Relaxed point defects in GaAs (F-43m)

Each is one defect in a periodic cell, named by the atoms that it adds and removes. Nearby atoms may have rearranged, and its site needn't be the most stable one. Unless it was free, the lattice is the bulk crystal's, which may come from another functional.

Hg in place of one Ga atom (As27Ga26Hg, charge -1), loosely relaxed in r2SCAN:
54
Lattice="-8.4997 0 8.4997 0 8.4997 8.4997 -8.4997 8.4997 0" pbc="T T T"
As -7.081 7.083 4.243
As -9.917 9.916 4.244
As -4.249 4.249 4.25
Ga -5.667 5.671 5.67
Ga -8.498 8.5 5.659
Ga -11.33 11.33 5.671
As -7.078 4.243 7.086
As -9.915 7.084 7.086
As -4.24 7.081 7.087
As -12.759 9.92 7.087
As -7.083 9.917 7.086
As -9.919 12.758 7.088
Ga -8.499 5.66 8.5
Ga -11.34 8.501 8.5
Ga -5.658 8.5 8.502
Ga -14.157 11.344 8.531
Ga -8.499 11.34 8.501
Ga -11.338 14.16 8.531
As -9.914 4.243 9.921
As -12.758 7.086 9.921
As -7.083 7.083 9.92
As -9.917 9.917 9.92
As -4.239 9.914 9.922
As -12.748 12.752 9.927
As -7.084 12.758 9.921
As -15.528 9.976 9.973
As -9.966 15.528 9.971
Ga -11.329 5.672 11.331
Ga -14.168 8.526 11.335
Ga -8.499 8.501 11.343
Ga -16.976 11.333 11.338
Ga -11.332 11.336 11.343
Ga -5.67 11.327 11.33
Ga -14.165 14.166 11.344
Ga -8.522 14.169 11.335
Ga -11.329 16.974 11.336
As -12.754 9.917 12.749
As -9.913 12.755 12.75
As -9.916 7.085 12.762
As -7.082 9.917 12.763
As -15.585 12.749 12.752
As -12.745 15.585 12.75
Ga -11.347 8.525 14.157
Ga -14.162 11.34 14.168
Ga -8.522 11.347 14.159
Ga -16.978 14.155 14.161
Ga -11.337 14.161 14.168
Ga -14.153 16.975 14.158
As -10.001 10.003 15.504
As -15.501 15.5 15.507
As -12.75 12.751 15.592
Hg -8.5 8.507 16.934
Ga -11.34 11.342 16.986
Ga -14.16 14.16 16.985

Hg in place of one Ga atom (As27Ga26Hg, charge +1), relaxed in r2SCAN:
54
Lattice="-8.4997 0 8.4997 0 8.4997 8.4997 -8.4997 8.4997 0" pbc="T T T"
Ga -0.015 2.84 2.834
Ga -2.843 5.661 2.832
Ga -5.668 8.484 2.832
As -4.259 4.241 4.263
As -7.089 7.072 4.262
As -9.928 9.912 4.263
Ga -2.844 2.826 5.665
Ga -5.673 5.658 5.665
Ga -8.509 8.491 5.659
As -7.109 4.241 7.081
As -9.93 7.073 7.081
As -4.253 7.091 7.083
As -12.764 9.893 7.083
As -7.088 9.91 7.081
As -9.908 12.743 7.081
Ga -5.689 2.817 8.458
Ga -8.519 5.657 8.492
Ga -2.826 5.669 8.458
Ga -11.347 8.483 8.493
Ga -5.671 8.501 8.493
Ga -8.498 11.326 8.493
Ga -5.661 14.14 8.481
As -9.932 4.244 9.924
As -12.761 7.069 9.922
As -7.098 7.081 9.906
As -9.92 9.902 9.906
As -4.256 9.915 9.923
As -12.758 12.743 9.904
As -7.086 12.741 9.924
As -15.541 9.966 10.016
As -9.975 15.519 10.017
Ga -5.679 5.661 11.3
Ga -8.509 8.492 11.323
Ga -2.85 8.5 11.333
Ga -11.342 11.321 11.3
Ga -5.676 11.322 11.332
Ga -8.503 14.144 11.335
As -12.758 9.92 12.74
As -15.579 12.742 12.74
As -9.94 12.741 12.739
As -12.761 15.562 12.739
As -9.921 7.079 12.759
As -7.098 9.905 12.76
Ga -8.485 5.644 14.127
Ga -11.353 8.513 14.13
Ga -5.664 8.472 14.129
Ga -8.533 11.341 14.127
Ga -14.17 11.329 14.153
Ga -11.348 14.154 14.152
As -10.01 10.002 15.52
As -15.508 15.484 15.52
As -12.76 12.741 15.584
Hg -8.508 8.494 16.902
Ga -11.358 11.345 16.981

Hg in place of one Ga atom (As27Ga26Hg, atomic moments summing to 0.6 μB), relaxed in r2SCAN:
54
Lattice="-8.4997 0 8.4997 0 8.4997 8.4997 -8.4997 8.4997 0" pbc="T T T"
Ga -5.663 2.834 2.842
Ga -8.497 5.662 2.847
Ga -11.333 8.502 2.847
As -4.244 4.255 4.264
As -7.075 7.086 4.264
As -9.913 9.924 4.265
Ga -11.333 5.667 5.67
Ga -5.658 5.673 5.677
Ga -8.494 8.504 5.67
Ga -11.328 11.339 5.677
As -7.087 4.253 7.089
As -9.914 7.087 7.091
As -4.237 7.098 7.093
As -12.751 9.914 7.091
As -7.075 9.923 7.091
As -9.902 12.758 7.093
Ga -5.667 2.838 8.494
Ga -11.341 2.854 8.494
Ga -14.15 5.659 8.493
Ga -8.5 5.669 8.506
Ga -2.824 5.673 8.497
Ga -11.333 8.5 8.506
Ga -5.656 8.51 8.507
Ga -8.489 11.341 8.507
As -9.915 4.254 9.929
As -12.748 7.085 9.929
As -7.082 7.093 9.922
As -9.909 9.919 9.921
As -4.239 9.925 9.929
As -12.746 12.755 9.925
As -7.073 12.757 9.929
As -15.526 9.98 10.012
As -9.962 15.532 10.01
Ga -11.325 5.677 11.342
Ga -5.664 5.676 11.331
Ga -14.155 8.508 11.345
Ga -8.495 8.507 11.342
Ga -11.326 11.336 11.33
Ga -16.991 11.35 11.348
As -9.909 7.093 12.769
As -12.748 9.931 12.751
As -7.08 9.92 12.769
As -15.571 12.754 12.753
As -9.918 12.759 12.751
As -12.743 15.582 12.752
Ga -11.343 8.528 14.148
Ga -8.518 11.353 14.149
Ga -16.974 14.158 14.15
Ga -14.157 11.344 14.172
Ga -14.15 16.983 14.151
As -10 10.014 15.518
As -15.495 15.498 15.52
As -12.745 12.756 15.595
Hg -8.497 8.509 16.917

Sn in place of one Ga atom (As27Ga26Sn, charge -1), relaxed in r2SCAN:
54
Lattice="-8.4997 0 8.4997 0 8.4997 8.4997 -8.4997 8.4997 0" pbc="T T T"
Sn -0.648 0.632 0.676
As -4.205 4.208 4.203
As -7.054 7.061 4.216
As -9.872 9.872 4.183
Ga -5.63 5.632 5.621
Ga -8.475 8.481 5.641
Ga -11.274 11.278 5.613
As -12.713 9.883 7.031
As -9.878 12.719 7.03
As -7.034 4.221 7.06
As -4.223 7.04 7.058
As -9.892 7.068 7.064
As -7.062 9.901 7.063
Ga -8.464 5.647 8.47
Ga -11.317 8.485 8.487
Ga -5.643 8.473 8.472
Ga -14.044 11.345 8.458
Ga -8.482 11.323 8.488
Ga -11.349 14.045 8.454
As -9.877 4.214 9.869
As -12.735 7.052 9.886
As -7.056 7.062 9.902
As -9.898 9.902 9.909
As -4.21 9.883 9.875
As -12.732 12.732 9.926
As -7.053 12.743 9.889
As -15.332 10.036 9.988
As -10.056 15.327 10.003
Ga -11.289 5.635 11.281
Ga -14.088 8.482 11.34
Ga -8.478 8.483 11.324
Ga -11.309 11.318 11.341
Ga -5.636 11.296 11.283
Ga -16.917 11.358 11.338
Ga -8.479 14.097 11.343
Ga -14.155 14.156 11.359
Ga -11.372 16.916 11.356
As -9.883 7.041 12.728
As -7.04 9.889 12.732
As -12.742 9.915 12.764
As -9.91 12.749 12.773
As -15.593 12.811 12.802
As -12.82 15.594 12.817
Ga -11.339 8.452 14.09
Ga -8.453 11.337 14.1
Ga -14.163 11.359 14.157
Ga -11.355 14.169 14.165
Ga -16.934 14.264 14.266
Ga -14.269 16.941 14.278
As -10.007 9.999 15.368
As -12.814 12.815 15.589
As -15.81 15.806 15.791
Ga -11.362 11.367 16.911
Ga -14.276 14.281 16.925

Sn in place of one Ga atom (As27Ga26Sn, atomic moments summing to 0.6 μB), relaxed in r2SCAN:
54
Lattice="-8.4997 0 8.4997 0 8.4997 8.4997 -8.4997 8.4997 0" pbc="T T T"
Ga -2.846 2.845 0.008
Ga -5.653 5.657 0.008
Sn -8.5 8.501 0.064
Ga -8.5 5.646 2.852
As -4.249 4.25 4.244
As -7.083 7.09 4.238
As -9.915 9.912 4.238
Ga -5.641 0.024 5.645
Ga -8.476 2.856 5.647
Ga -0.022 5.646 5.647
Ga -2.857 8.479 5.645
Ga -2.828 2.831 5.657
Ga -11.329 5.67 5.672
Ga -5.67 5.67 5.657
Ga -8.499 8.5 5.662
Ga -5.67 11.332 5.672
As -7.072 4.256 7.082
As -9.913 7.087 7.086
As -4.255 7.074 7.081
As -12.743 9.928 7.081
As -7.085 9.914 7.086
As -9.925 12.746 7.082
Ga -5.61 2.891 8.497
Ga -2.888 5.611 8.497
Ga -8.496 5.667 8.498
Ga -11.331 8.507 8.498
Ga -5.667 8.494 8.498
Ga -8.502 11.335 8.498
As -9.912 4.248 9.915
As -12.751 7.092 9.915
As -7.081 7.081 9.919
As -9.917 9.921 9.92
As -4.247 9.909 9.915
As -12.749 12.751 9.944
As -7.086 12.754 9.915
As -15.439 10.061 9.994
As -10.06 15.44 9.993
Ga -11.336 5.666 11.324
Ga -8.499 8.501 11.327
Ga -11.326 11.333 11.345
Ga -5.662 11.335 11.323
Ga -14.171 14.169 11.344
Ga -8.498 2.856 11.352
Ga -14.141 8.508 11.354
Ga -11.357 16.993 11.354
As -9.92 7.081 12.738
As -7.079 9.92 12.739
As -12.746 9.921 12.76
As -15.585 12.752 12.76
As -9.912 12.75 12.76
As -12.752 15.581 12.76
As -9.991 9.99 15.483
As -15.508 15.512 15.484
As -12.749 12.751 15.584

Pb in place of one Ga atom (As27Ga26Pb, charge -1), loosely relaxed in r2SCAN:
54
Lattice="-8.4997 0 8.4997 0 8.4997 8.4997 -8.4997 8.4997 0" pbc="T T T"
Ga -5.725 5.725 0.011
Ga -8.483 5.681 2.841
Ga -5.675 8.492 2.835
As -4.211 4.213 4.249
As -9.88 9.882 4.239
As -7.048 7.057 4.256
Ga -8.415 2.875 5.648
Ga -2.882 8.415 5.642
Ga -11.325 5.644 5.695
Ga -5.628 5.628 5.675
Ga -14.157 8.47 5.691
Ga -8.469 8.473 5.674
Ga -11.289 11.292 5.674
Ga -5.647 11.334 5.689
As -7.006 4.219 7.124
As -4.223 7.008 7.122
As -9.885 7.062 7.106
As -12.723 9.895 7.101
As -7.061 9.893 7.104
As -9.894 12.729 7.1
Ga -8.464 5.632 8.511
Ga -11.31 8.48 8.525
Ga -5.635 8.468 8.51
Ga -8.477 11.317 8.526
Ga -2.865 11.361 8.495
Ga -14.092 11.316 8.571
Ga -11.314 14.098 8.57
As -9.881 4.202 9.922
As -12.748 7.074 9.931
As -7.059 7.06 9.941
As -4.207 9.881 9.927
As -7.071 12.753 9.935
As -15.495 9.943 9.956
As -9.902 9.907 9.953
As -12.71 12.714 9.982
As -9.947 15.498 9.967
Ga -11.311 5.633 11.31
Ga -16.931 11.313 11.345
Ga -5.633 11.312 11.315
Ga -8.481 8.483 11.356
Ga -11.3 11.309 11.428
Ga -14.146 14.145 11.37
Ga -11.317 16.931 11.355
As -9.91 7.043 12.748
As -12.792 9.868 12.746
As -7.04 9.907 12.752
As -15.581 12.742 12.782
As -9.855 12.796 12.751
As -12.741 15.574 12.788
Ga -16.971 14.162 14.187
As -10.566 10.562 14.857
As -12.824 12.825 15.637
As -15.604 15.605 15.581
Pb -8.896 8.894 16.754

Co in place of one Ga atom (As27CoGa26, atomic moments summing to 1.9 μB), loosely relaxed in r2SCAN:
54
Lattice="-8.4997 0 8.4997 0 8.4997 8.4997 -8.4997 8.4997 0" pbc="T T T"
Co -8.499 8.501 0.047
Ga -2.823 0.004 2.819
Ga -5.664 2.837 2.827
As -4.249 4.251 4.257
As -7.081 7.081 4.259
As -9.918 9.921 4.259
Ga -2.834 2.836 5.664
Ga -5.665 5.666 5.664
Ga -8.499 8.501 5.666
As -7.095 4.249 7.082
As -9.919 7.082 7.084
As -4.247 7.095 7.084
As -12.752 9.906 7.084
As -7.08 9.92 7.083
As -9.903 12.752 7.081
Ga -5.688 2.815 8.474
Ga -8.505 5.667 8.503
Ga -2.81 5.687 8.473
Ga -11.333 8.495 8.503
Ga -5.665 8.507 8.503
Ga -8.493 11.335 8.503
As -9.922 4.247 9.917
As -12.752 7.077 9.915
As -7.087 7.089 9.917
As -15.637 9.866 9.896
As -9.911 9.913 9.917
As -4.246 9.924 9.915
As -12.749 12.751 9.917
As -7.076 12.755 9.917
As -9.861 15.636 9.896
Ga -8.495 2.831 11.322
Ga -11.334 5.665 11.327
Ga -5.666 5.671 11.325
Ga -14.176 8.498 11.319
Ga -8.499 8.501 11.341
Ga -11.332 11.331 11.325
Ga -8.503 14.171 11.322
As -12.746 9.92 12.75
As -9.922 12.749 12.75
As -15.576 12.753 12.75
As -9.917 7.081 12.757
As -7.081 9.921 12.757
As -12.752 15.581 12.75
Ga -11.31 8.519 14.173
Ga -14.16 11.338 14.16
Ga -8.524 11.314 14.17
Ga -16.974 14.188 14.171
Ga -11.338 14.164 14.161
Ga -14.189 16.982 14.173
As -12.749 12.75 15.584
As -9.84 9.846 15.659
As -15.658 15.655 15.66
Ga -11.311 11.315 16.962
Ga -14.187 14.187 16.962

Co in place of one Ga atom (As27CoGa26, charge +2), relaxed in r2SCAN:
54
Lattice="-8.4997 0 8.4997 0 8.4997 8.4997 -8.4997 8.4997 0" pbc="T T T"
Co -8.508 8.492 0.092
Ga -0.035 2.839 2.807
Ga -2.857 5.649 2.814
Ga -5.676 8.462 2.806
As -4.259 4.242 4.24
As -7.105 7.082 4.236
As -9.912 9.902 4.236
Ga -2.845 2.819 5.626
Ga -5.672 5.667 5.626
Ga -5.695 0.043 5.67
Ga -8.464 2.821 5.669
Ga -0.055 5.661 5.666
Ga -2.822 8.442 5.67
Ga -8.509 8.491 5.658
Ga -5.685 11.315 5.662
As -7.09 4.273 7.079
As -9.926 7.084 7.074
As -4.273 7.074 7.084
As -12.744 9.91 7.083
As -7.094 9.9 7.074
As -9.928 12.712 7.08
Ga -5.657 2.855 8.441
Ga -2.861 5.629 8.443
Ga -8.508 5.685 8.489
Ga -11.33 8.494 8.491
Ga -5.687 8.491 8.491
Ga -8.511 11.3 8.49
Ga -2.82 11.311 8.492
Ga -5.698 14.174 8.492
As -15.642 9.875 9.821
As -9.874 15.608 9.821
As -9.922 4.26 9.896
As -12.753 7.077 9.894
As -7.093 7.082 9.914
As -9.926 9.902 9.916
As -4.264 9.908 9.894
As -12.759 12.741 9.95
As -7.096 12.725 9.895
Ga -5.687 5.674 11.33
Ga -8.508 8.492 11.317
Ga -2.84 8.523 11.305
Ga -11.33 11.312 11.332
Ga -5.661 11.335 11.313
Ga -8.483 14.144 11.308
As -9.923 7.071 12.731
As -7.094 9.914 12.732
As -12.75 9.912 12.763
As -15.584 12.749 12.761
As -9.934 12.734 12.764
As -12.768 15.573 12.762
Ga -11.335 14.169 14.162
As -12.76 12.742 15.559
As -9.784 9.779 15.692
As -15.735 15.704 15.692

Co in place of one Ga atom (As27CoGa26, charge -2, atomic moments summing to 1.8 μB), loosely relaxed in r2SCAN:
54
Lattice="-8.4997 0 8.4997 0 8.4997 8.4997 -8.4997 8.4997 0" pbc="T T T"
As -7.083 7.083 4.227
As -9.915 9.919 4.227
As -4.25 4.251 4.252
Ga -8.499 8.501 5.647
Ga -5.675 5.676 5.664
Ga -11.323 11.325 5.664
As -7.077 4.245 7.087
As -9.915 7.085 7.083
As -4.243 7.079 7.087
As -12.755 9.923 7.087
As -7.082 9.917 7.083
As -9.921 12.757 7.088
Ga -8.502 5.656 8.505
Ga -11.344 8.498 8.505
Ga -5.655 8.504 8.505
Ga -14.203 11.296 8.548
Ga -8.496 11.345 8.505
Ga -11.295 14.206 8.548
As -15.683 9.815 9.813
As -9.815 15.686 9.813
As -9.915 4.238 9.926
As -12.76 7.083 9.926
As -7.084 7.086 9.925
As -9.914 9.916 9.925
As -4.238 9.918 9.926
As -12.749 12.751 9.917
As -7.083 12.764 9.927
Ga -11.322 5.676 11.335
Ga -14.207 8.556 11.29
Ga -16.938 11.293 11.291
Ga -11.34 11.34 11.346
Ga -5.677 11.325 11.334
Ga -14.158 14.162 11.347
Ga -8.56 14.209 11.291
Ga -11.29 16.945 11.29
Ga -8.499 8.501 11.359
As -12.751 9.913 12.75
As -9.915 12.752 12.75
As -12.747 15.588 12.75
As -9.915 7.084 12.781
As -7.084 9.918 12.782
As -15.583 12.75 12.75
Ga -11.316 8.547 14.204
Ga -14.153 11.346 14.164
Ga -8.546 11.32 14.204
Ga -16.952 14.182 14.205
Ga -11.344 14.156 14.164
Ga -14.182 16.955 14.205
As -12.749 12.75 15.6
As -9.877 9.882 15.658
As -15.621 15.62 15.659
Co -8.499 8.501 16.904
Ga -11.318 11.321 16.967
Ga -14.179 14.18 16.967

Co in place of one Ga atom (As27CoGa26, charge -4), relaxed in r2SCAN:
54
Lattice="-8.4997 0 8.4997 0 8.4997 8.4997 -8.4997 8.4997 0" pbc="T T T"
Co -8.512 8.491 0.029
As -4.258 4.244 4.222
As -7.095 7.085 4.18
As -9.921 9.9 4.18
Ga -5.694 5.682 5.636
Ga -8.508 8.492 5.619
Ga -11.323 11.303 5.636
As -7.075 4.227 7.07
As -9.929 7.068 7.062
As -4.244 7.063 7.069
As -12.773 9.92 7.068
As -7.089 9.915 7.065
As -9.945 12.756 7.073
Ga -8.505 5.638 8.49
Ga -11.358 8.494 8.49
Ga -5.656 8.492 8.49
Ga -8.51 11.349 8.492
Ga -14.201 11.298 8.569
Ga -11.318 14.185 8.572
As -15.71 9.793 9.731
As -9.81 15.689 9.736
As -9.915 4.208 9.902
As -12.788 7.086 9.904
As -7.089 7.073 9.923
As -9.926 9.913 9.923
As -4.227 9.9 9.905
As -12.76 12.741 9.948
As -7.101 12.779 9.903
Ga -11.323 5.674 11.294
Ga -14.234 8.6 11.258
Ga -16.906 11.26 11.257
Ga -5.691 11.313 11.294
Ga -8.611 14.223 11.26
Ga -11.284 16.885 11.261
Ga -8.508 8.492 11.367
Ga -11.348 11.331 11.374
Ga -14.175 14.148 11.374
As -9.929 7.07 12.778
As -12.744 9.889 12.756
As -7.086 9.915 12.776
As -9.905 12.727 12.752
As -15.615 12.755 12.755
As -12.776 15.591 12.753
Ga -14.146 11.358 14.143
Ga -11.372 14.124 14.141
Ga -11.282 8.576 14.236
Ga -8.593 11.27 14.239
Ga -16.927 14.213 14.242
Ga -14.235 16.905 14.234
As -12.759 12.743 15.606
As -9.761 9.745 15.74
As -15.759 15.74 15.74
Ga -11.273 11.255 16.894
Ga -14.243 14.232 16.893

Co in place of one Ga atom (As27CoGa26, charge -3, atomic moments summing to 1 μB), loosely relaxed in r2SCAN:
54
Lattice="-8.4997 0 8.4997 0 8.4997 8.4997 -8.4997 8.4997 0" pbc="T T T"
As -4.245 4.255 4.249
As -7.078 7.089 4.229
As -9.91 9.922 4.229
Ga -5.67 5.684 5.67
Ga -8.494 8.505 5.652
Ga -11.318 11.328 5.67
As -7.077 4.24 7.083
As -9.915 7.084 7.088
As -4.227 7.091 7.085
As -12.762 9.922 7.085
As -7.075 9.926 7.089
As -9.91 12.772 7.083
Ga -8.498 5.651 8.509
Ga -11.35 8.501 8.509
Ga -5.641 8.51 8.51
Ga -8.491 11.36 8.511
Ga -14.217 11.286 8.559
Ga -11.273 14.225 8.559
As -15.714 9.789 9.795
As -9.774 15.722 9.795
As -9.904 4.228 9.933
As -12.773 7.095 9.93
As -7.076 7.087 9.927
As -9.915 9.924 9.927
As -4.216 9.917 9.929
As -12.746 12.756 9.909
As -7.085 12.783 9.932
Ga -11.317 5.684 11.323
Ga -14.219 8.584 11.295
Ga -16.914 11.282 11.296
Ga -5.673 11.326 11.323
Ga -8.575 14.228 11.296
Ga -11.27 16.927 11.295
Ga -8.495 8.507 11.361
Ga -11.341 11.351 11.358
Ga -14.15 14.16 11.359
As -9.911 7.089 12.78
As -12.74 9.917 12.757
As -7.078 9.923 12.781
As -9.908 12.75 12.758
As -15.582 12.761 12.758
As -12.75 15.594 12.757
Ga -11.284 8.579 14.215
Ga -8.568 11.299 14.216
Ga -14.14 11.361 14.166
Ga -11.351 14.149 14.166
Ga -16.922 14.214 14.215
Ga -14.204 16.933 14.216
As -12.745 12.755 15.611
As -9.81 9.825 15.706
As -15.679 15.685 15.705
Co -8.495 8.505 16.944
Ga -11.282 11.299 16.941
Ga -14.206 14.212 16.941

Co in place of one Ga atom (As27CoGa26, charge -1, atomic moments summing to 2.6 μB), relaxed in r2SCAN:
54
Lattice="-8.4997 0 8.4997 0 8.4997 8.4997 -8.4997 8.4997 0" pbc="T T T"
Co -8.499 8.501 0.043
As -4.249 4.25 4.244
As -7.084 7.085 4.239
As -9.914 9.917 4.238
Ga -2.828 2.832 5.658
Ga -5.671 5.67 5.657
Ga -8.499 8.501 5.658
As -7.08 4.247 7.08
As -9.914 7.084 7.083
As -4.249 7.081 7.08
As -12.749 9.92 7.079
As -7.084 9.917 7.082
As -9.918 12.755 7.08
Ga -8.498 5.661 8.5
Ga -11.336 8.502 8.5
Ga -5.662 8.5 8.499
Ga -14.175 11.323 8.511
Ga -8.5 11.341 8.5
Ga -11.323 14.179 8.511
As -9.915 4.243 9.913
As -12.751 7.084 9.914
As -7.085 7.085 9.919
As -15.614 9.882 9.876
As -9.914 9.917 9.919
As -4.247 9.918 9.913
As -12.749 12.751 9.924
As -7.083 12.759 9.913
As -9.884 15.619 9.877
Ga -11.329 5.667 11.324
Ga -14.175 8.523 11.316
Ga -8.499 8.501 11.345
Ga -16.971 11.323 11.316
Ga -11.333 11.334 11.341
Ga -5.669 11.334 11.324
Ga -14.165 14.168 11.341
Ga -8.526 14.179 11.317
Ga -11.322 16.979 11.316
As -9.919 7.081 12.755
As -12.743 9.914 12.757
As -7.079 9.921 12.755
As -9.915 12.746 12.757
As -15.583 12.756 12.756
As -12.754 15.587 12.757
Ga -11.311 8.52 14.189
Ga -14.161 11.339 14.163
Ga -8.522 11.312 14.187
Ga -16.976 14.19 14.187
Ga -11.337 14.163 14.164
Ga -14.187 16.981 14.188
As -9.854 9.854 15.64
As -12.749 12.751 15.585
As -15.644 15.647 15.64
Ga -11.312 11.311 16.964
Ga -14.185 14.19 16.965

Co in place of one Ga atom (As27CoGa26, charge +1, atomic moments summing to 1.1 μB), loosely relaxed in r2SCAN:
54
Lattice="-8.4997 0 8.4997 0 8.4997 8.4997 -8.4997 8.4997 0" pbc="T T T"
Co -8.509 8.492 0.03
Ga -2.839 5.66 2.832
As -4.259 4.242 4.243
As -7.098 7.079 4.222
As -9.919 9.905 4.223
Ga -2.836 2.821 5.63
Ga -5.682 5.663 5.629
Ga -8.509 8.492 5.644
Ga -5.686 0.004 5.686
Ga -2.83 8.481 5.687
Ga -5.681 11.318 5.654
Ga -8.507 14.169 5.686
As -7.097 4.263 7.076
As -9.922 7.081 7.069
As -4.279 7.078 7.079
As -12.738 9.906 7.079
As -7.097 9.903 7.07
As -9.921 12.722 7.076
Ga -5.664 2.841 8.443
Ga -2.854 5.644 8.444
Ga -8.512 5.675 8.495
Ga -11.326 8.49 8.495
Ga -5.691 8.494 8.495
Ga -8.506 11.31 8.495
As -15.635 9.865 9.826
As -9.881 15.619 9.827
As -9.936 4.256 9.901
As -12.74 7.064 9.901
As -7.098 7.081 9.922
As -9.92 9.904 9.922
As -4.278 9.92 9.901
As -12.759 12.742 9.934
As -7.081 12.727 9.901
Ga -8.519 2.83 11.286
Ga -5.682 5.668 11.33
Ga -14.177 8.47 11.283
Ga -8.509 8.492 11.34
Ga -2.841 8.515 11.283
Ga -11.336 11.317 11.331
Ga -5.679 11.324 11.333
Ga -8.499 14.153 11.286
As -12.759 9.909 12.75
As -15.589 12.739 12.748
As -9.929 12.745 12.748
As -12.758 15.575 12.749
As -9.919 7.078 12.769
As -7.1 9.906 12.769
Ga -8.511 11.316 14.186
Ga -11.337 14.165 14.155
As -12.76 12.742 15.557
As -9.862 9.848 15.717
As -15.655 15.637 15.716
Ga -11.352 11.335 16.975
Ga -14.167 14.149 16.975

Pd in place of one Ga atom (As27Ga26Pd, charge -1), relaxed in r2SCAN:
54
Lattice="-8.4997 0 8.4997 0 8.4997 8.4997 -8.4997 8.4997 0" pbc="T T T"
Pd -8.505 8.502 0.015
Ga -11.304 8.503 2.841
Ga -5.694 8.498 2.837
Ga -0.015 2.852 2.862
Ga -8.482 5.648 2.863
As -4.248 4.251 4.256
As -7.067 7.067 4.289
As -9.929 9.935 4.29
Ga -5.642 5.66 5.698
Ga -8.498 8.5 5.676
Ga -11.353 11.342 5.699
As -7.109 4.238 7.073
As -9.929 7.078 7.083
As -4.213 7.112 7.086
As -12.785 9.889 7.084
As -7.069 9.924 7.084
As -9.889 12.765 7.074
Ga -5.748 2.772 8.489
Ga -8.508 5.66 8.504
Ga -11.352 8.491 8.506
Ga -5.645 8.511 8.507
Ga -8.49 11.342 8.504
Ga -11.25 14.23 8.493
As -9.929 4.247 9.919
As -12.783 7.077 9.91
As -7.081 7.088 9.906
As -9.917 9.914 9.907
As -4.213 9.924 9.912
As -12.751 12.75 9.874
As -7.069 12.754 9.919
As -15.693 9.869 9.991
As -9.806 15.631 9.995
Ga -11.34 5.681 11.323
Ga -5.654 5.665 11.313
Ga -8.5 8.5 11.333
Ga -11.345 11.337 11.312
Ga -5.657 11.321 11.323
As -12.749 9.92 12.732
As -9.936 12.748 12.73
As -15.562 12.753 12.732
As -12.751 15.581 12.733
As -9.915 7.085 12.753
As -7.084 9.917 12.751
Ga -8.556 11.327 14.139
Ga -16.942 14.176 14.141
Ga -11.296 8.561 14.161
Ga -14.148 11.347 14.158
Ga -11.349 14.155 14.157
Ga -14.204 16.94 14.161
As -9.875 9.928 15.602
As -12.749 12.751 15.59
As -15.624 15.578 15.605
Ga -11.303 11.327 16.934
Ga -14.196 14.176 16.933

Pd in place of one Ga atom (As27Ga26Pd, charge +1), relaxed in r2SCAN:
54
Lattice="-8.4997 0 8.4997 0 8.4997 8.4997 -8.4997 8.4997 0" pbc="T T T"
Ga -2.933 2.924 0.048
Ga -5.586 5.576 0.052
Ga -5.698 2.813 2.904
Ga -2.816 5.685 2.904
As -7.102 7.088 4.211
As -9.914 9.91 4.212
As -4.257 4.248 4.274
Ga -2.823 2.816 5.635
Ga -5.692 5.682 5.633
Ga -8.509 8.499 5.638
Ga -8.541 2.853 5.706
Ga -14.169 8.48 5.716
Ga -2.848 8.517 5.714
Ga -5.683 11.32 5.653
Ga -8.476 14.145 5.709
As -7.104 4.288 7.082
As -9.918 7.089 7.069
As -4.297 7.095 7.086
As -12.718 9.902 7.087
As -7.098 9.908 7.069
As -9.911 12.708 7.085
Ga -5.66 2.849 8.413
Ga -2.855 5.651 8.413
Ga -8.519 5.691 8.509
Ga -11.314 8.487 8.512
Ga -5.7 8.511 8.511
Ga -8.496 11.305 8.512
As -15.619 9.889 9.821
As -9.894 15.612 9.819
As -9.946 4.292 9.932
As -12.709 7.059 9.936
As -7.108 7.098 9.936
As -9.908 9.9 9.938
As -4.306 9.94 9.935
As -7.071 12.705 9.935
As -12.757 12.75 9.919
Ga -8.519 2.829 11.268
Ga -5.679 5.674 11.32
Ga -14.184 8.474 11.267
Ga -2.831 8.525 11.266
Ga -11.337 11.326 11.319
Ga -8.499 14.169 11.268
Ga -8.507 8.498 11.379
As -12.765 9.919 12.736
As -15.582 12.734 12.731
As -9.937 12.765 12.732
As -12.751 15.581 12.735
As -9.9 7.098 12.835
As -7.115 9.899 12.834
Ga -11.334 14.18 14.152
As -12.759 12.75 15.545
As -10.019 10.028 15.73
As -15.498 15.47 15.732
Pd -8.507 8.501 16.812

Pd in place of one Ga atom (As27Ga26Pd, charge -3), relaxed in r2SCAN:
54
Lattice="-8.4997 0 8.4997 0 8.4997 8.4997 -8.4997 8.4997 0" pbc="T T T"
As -4.242 4.261 4.227
As -7.082 7.103 4.196
As -9.901 9.919 4.196
Ga -5.678 5.69 5.642
Ga -8.493 8.51 5.634
Ga -11.31 11.327 5.642
As -7.063 4.241 7.075
As -9.911 7.088 7.073
As -4.231 7.081 7.07
As -12.756 9.936 7.071
As -7.074 9.931 7.071
As -9.922 12.776 7.07
Pd -8.487 0.008 8.487
Ga -8.488 5.656 8.492
Ga -11.341 8.513 8.491
Ga -5.644 8.507 8.491
Ga -8.497 11.363 8.49
Ga -14.162 11.335 8.562
Ga -11.317 14.187 8.559
As -9.902 4.231 9.904
As -12.768 7.102 9.905
As -7.074 7.09 9.92
As -15.598 9.906 9.852
As -9.91 9.93 9.919
As -4.219 9.919 9.907
As -12.739 12.761 9.937
As -7.084 12.788 9.905
As -9.883 15.614 9.853
Ga -11.313 5.688 11.3
Ga -14.189 8.595 11.288
Ga -16.909 11.31 11.287
Ga -5.674 11.332 11.304
Ga -8.574 14.208 11.291
Ga -11.293 16.926 11.287
Ga -8.492 8.51 11.356
Ga -11.326 11.349 11.361
Ga -14.154 14.172 11.36
As -9.915 7.09 12.77
As -12.736 9.918 12.752
As -7.073 9.929 12.771
As -15.589 12.768 12.751
As -9.894 12.75 12.754
As -12.745 15.602 12.751
Ga -11.302 8.578 14.196
Ga -8.559 11.313 14.203
Ga -14.138 11.37 14.154
Ga -11.345 14.15 14.154
Ga -16.925 14.205 14.197
Ga -14.182 16.941 14.192
As -9.866 9.88 15.617
As -12.741 12.76 15.607
As -15.615 15.636 15.612
Ga -11.288 11.302 16.917
Ga -14.196 14.215 16.918
